Relaxed surfaces of RhAuZn2 (P4/mmm)

Miller indices refer to the conventional cell with roughly a = 4.1 Å, c = 3.5 Å. A slab's termination, or an adsorbate's site, needn't be the most stable one. Unless it was free, the lattice is the bulk crystal's, which may come from another functional.

A (100) slab (2 Au, 2 Rh and 4 Zn atoms), relaxed in RPBE with the first 4 atoms held:
8
Lattice="3.5791 0 0 0 4.1247 0 0 0 20.527" pbc="T T F"
Zn 1.79 2.062 5.739
Rh 0 0 6.065
Zn 1.79 0 7.982
Au 0 2.062 7.982
Rh 0 0 10.037
Zn 1.79 2.062 10.049
Zn 1.79 0 12.068
Au 0 2.062 12.125

A (100) slab with C added as an adsorbate (4 Au, 1 C, 4 Rh and 8 Zn atoms), relaxed in RPBE with the first 8 atoms held:
17
Lattice="3.5791 4.1247 0 -3.5791 4.1247 0 0 0 20.527" pbc="T T F"
Au 0 2.062 5.902
Au 0 6.187 5.902
Zn -1.79 4.125 5.952
Zn 1.79 4.125 5.952
Rh 0 0 7.982
Zn -1.79 2.062 7.982
Zn 1.79 2.062 7.982
Rh 0 4.125 7.982
Zn -1.79 4.125 9.988
Zn 1.79 4.125 9.975
Au 0 2.062 10.061
Au 0 6.187 10.061
Rh -3.552 4.125 12.031
Rh -0.027 4.125 12.031
Zn -1.79 2.204 12.417
Zn -1.79 6.046 12.417
C 1.79 4.125 12.475

A (100) slab with C added as an adsorbate (4 Au, 1 C, 4 Rh and 8 Zn atoms), relaxed in RPBE with the first 8 atoms held:
17
Lattice="3.5791 4.1247 0 -3.5791 4.1247 0 0 0 20.527" pbc="T T F"
Au 0 2.062 5.902
Au 0 6.187 5.902
Zn -1.79 4.125 5.952
Zn 1.79 4.125 5.952
Rh 0 0 7.982
Zn -1.79 2.062 7.982
Zn 1.79 2.062 7.982
Rh 0 4.125 7.982
Au 0 2.062 9.928
Zn -1.79 4.125 10.063
Zn 1.79 4.125 10.063
Au 0 6.187 10.117
Rh 0 0.252 12.056
Rh 0 3.873 12.056
Zn -1.402 6.187 12.545
Zn 1.402 6.187 12.545
C 0 2.062 12.608

A (100) slab with CH3 added as an adsorbate (4 Au, 1 C, 3 H, 4 Rh and 8 Zn atoms), relaxed in RPBE with the first 8 atoms held:
20
Lattice="3.5791 4.1247 0 -3.5791 4.1247 0 0 0 20.527" pbc="T T F"
Zn -1.79 2.062 5.739
Zn 1.79 2.062 5.739
Rh 0 0 6.065
Rh 0 4.125 6.065
Au 0 2.062 7.982
Zn -1.79 4.125 7.982
Zn 1.79 4.125 7.982
Au 0 6.187 7.982
Rh 0 0.027 10.022
Rh -0.001 4.093 10.043
Zn -1.732 2.065 10.082
Zn 1.734 2.065 10.083
Zn -1.809 4.142 11.999
Zn 1.811 4.144 11.999
Au 0.004 6.191 12.052
Au 0.006 2.118 12.446
C 0.025 1.98 14.59
H -0.348 0.998 14.902
H 1.053 2.116 14.943
H -0.616 2.772 14.994

A (100) slab with CH3 added as an adsorbate (4 Au, 1 C, 3 H, 4 Rh and 8 Zn atoms), relaxed in RPBE with the first 8 atoms held:
20
Lattice="3.5791 4.1247 0 -3.5791 4.1247 0 0 0 20.527" pbc="T T F"
Au 0 2.062 5.902
Au 0 6.187 5.902
Zn -1.79 4.125 5.952
Zn 1.79 4.125 5.952
Rh 0 0 7.982
Zn -1.79 2.062 7.982
Zn 1.79 2.062 7.982
Rh 0 4.125 7.982
Au -0.002 2.036 10.04
Zn -1.78 4.125 10.031
Au -0.002 6.214 10.04
Zn 1.782 4.125 10.053
Rh -0.019 4.127 11.94
Rh -3.533 4.124 12.121
Zn 1.784 2.087 12.234
Zn 1.788 6.167 12.233
C -3.459 4.118 14.256
H -0.44 0.853 14.643
H -2.42 4.18 14.602
H -0.33 7.319 14.64
